Relaxed surfaces of GeTa2Zr6O18 (C2/c)

Miller indices refer to the conventional cell with roughly a = 47.8 Å, b = 5.1 Å, c = 5.4 Å, beta = 95.5°. A slab's termination, or an adsorbate's site, needn't be the most stable one. Unless it was free, the lattice is the bulk crystal's, which may come from another functional.

A (710) slab (6 Ge, 108 O, 12 Ta and 36 Zr atoms), relaxed in r2SCAN:
162
Lattice="5.3846 0 0 -2.3807 29.7297 0 0 0 29.3093" pbc="T T F"
O 4.239 0.37 7.823
O 0.865 17.751 8.292
O 3.689 17.797 8.257
O 0.102 21.438 8.46
Zr -0.295 19.45 8.567
O 0.708 14.479 9.044
O 3.466 14.803 9.062
Zr -0.454 16.202 9.065
O 1.845 1.456 9.171
Ta 3.375 0.346 9.316
O 4.281 10.907 9.443
O 1.461 10.884 9.463
Zr 0.233 12.527 9.567
Ge 2.171 26.804 9.669
Zr 2.334 18.097 9.776
O 1.253 19.759 9.814
O 0.734 28.217 9.861
O 1.394 7.534 10.149
O 4.148 7.883 10.06
Ta 1.02 21.872 10.14
Zr 0.208 9.282 10.171
O -1.453 19.455 10.16
O -2.042 28.188 10.188
O 0.675 23.718 10.262
O -0.262 3.883 10.384
O 2.284 3.886 10.46
Zr 1.063 5.527 10.565
Zr 2.26 14.888 10.618
O 0.997 16.613 10.606
O 4.494 1.068 10.721
O 3.714 16.731 10.717
Zr 1.044 2.226 10.834
O 1.762 12.936 10.868
O 2.725 21.66 10.942
Zr 2.946 11.246 11.025
O -0.914 12.8 11.148
O -0.304 26.17 11.146
Ta -0.656 28.013 11.395
O 1.93 0.3 11.519
O -0.036 21.412 11.55
Ge -0.509 24.418 11.521
O 2.336 26.137 11.475
Zr 2.973 7.922 11.632
O 1.686 9.64 11.705
O 2.626 5.918 11.825
O 4.392 9.752 11.806
Zr 3.77 4.137 11.959
O -0.086 5.71 12.132
Ta 3.752 20.348 12.052
O 2.248 19.165 12.325
O 3.274 14.88 12.461
Zr -0.546 16.642 12.506
O 2.446 2.529 12.602
O 0.582 14.857 12.561
Zr 3.635 0.774 12.695
O 5.112 2.49 12.697
O -0.452 18.816 12.683
O 1.116 28.333 12.651
O 3.062 11.899 13.117
O -1.589 27.954 13.138
Zr -0.682 13.269 13.191
Ta 2.091 26.664 13.231
O 1.383 7.794 13.544
O 4.098 7.814 13.485
Zr 0.183 9.532 13.6
O 0.384 11.596 13.557
O 1.184 17.047 13.608
O 3.58 21.236 13.692
O 0.668 25.555 13.824
O 3.887 4.741 14.021
Ta 1.229 19.013 14.043
Ge 1.542 22.661 13.95
O -2.023 25.378 14.093
Zr 0.139 6.166 14.16
Zr 2.075 15.305 14.164
O 3.864 16.511 14.229
O 2.214 0.605 14.419
O 4.901 0.612 14.426
Zr 0.96 2.381 14.42
O 1.174 4.425 14.421
O 0.826 20.886 14.369
O 1.829 9.934 14.888
Zr 2.044 11.978 14.889
O 3.488 13.747 14.884
O 0.79 13.754 14.891
O -0.203 23.202 14.94
Zr 2.865 8.193 15.149
O 2.144 27.578 15.081
Zr -1.451 28.784 15.146
O 2.646 18.711 15.216
O 4.501 9.618 15.289
Ta -0.606 25.076 15.266
Ge -0.918 21.428 15.359
O -0.045 18.534 15.485
O 2.428 22.852 15.617
Zr 2.821 4.827 15.71
O -0.561 27.042 15.701
O 2.62 2.763 15.752
O 4.291 6.546 15.824
O 1.621 6.565 15.765
Zr 3.686 1.09 16.118
Ta 3.916 17.425 16.079
O -0.058 2.46 16.193
O 2.212 16.135 16.171
O 3.276 11.87 16.613
Zr -0.631 13.585 16.615
O 1.075 25.273 16.627
O 0.558 11.83 16.707
O -0.493 15.756 16.658
O 0.042 29.232 16.748
Zr 1.169 27.447 16.803
O 2.733 29.209 16.848
O -1.625 24.924 16.984
O 3.09 8.65 17.177
Ta 2.256 23.741 17.258
Zr -0.766 10.222 17.35
O 3.996 4.608 17.504
O 0.378 8.441 17.484
O 1.318 4.72 17.605
Zr 0.031 6.437 17.677
O 1.073 14.059 17.79
O 3.671 17.952 17.834
Ge 1.132 19.671 17.788
O 0.659 22.677 17.759
Ta 1.279 16.076 17.914
O 3.918 1.559 18.162
O 0.927 17.919 18.163
Zr 0.058 3.113 18.284
O 1.242 1.423 18.441
O 3.283 22.429 18.368
Zr 1.96 12.133 18.475
O 3.895 13.291 18.588
O 2.294 27.358 18.592
Zr 1.94 8.832 18.744
O -0.374 27.476 18.703
Zr -1.636 29.201 18.691
O 0.72 10.473 18.85
O 3.266 10.477 18.925
O -0.051 20.371 19.048
Zr 2.796 5.077 19.139
O 2.665 15.901 19.121
O 2.076 24.634 19.149
O 4.24 6.476 19.249
O 1.61 6.825 19.16
Ta -0.397 22.217 19.17
O -0.111 15.872 19.448
O -0.629 24.33 19.495
Zr -1.711 25.991 19.533
Ge 3.837 17.285 19.64
Zr 2.771 1.832 19.743
O 1.543 3.475 19.846
O 4.107 3.452 19.866
Ta -0.371 14.013 19.993
O 1.159 12.903 20.138
Zr 1.078 27.887 20.244
O 2.542 29.286 20.247
O -0.084 29.609 20.265
Zr 0.918 24.639 20.742
O 0.521 22.651 20.849
O -0.241 26.338 21.018
O 2.319 26.292 21.052
O 4.149 13.99 21.487
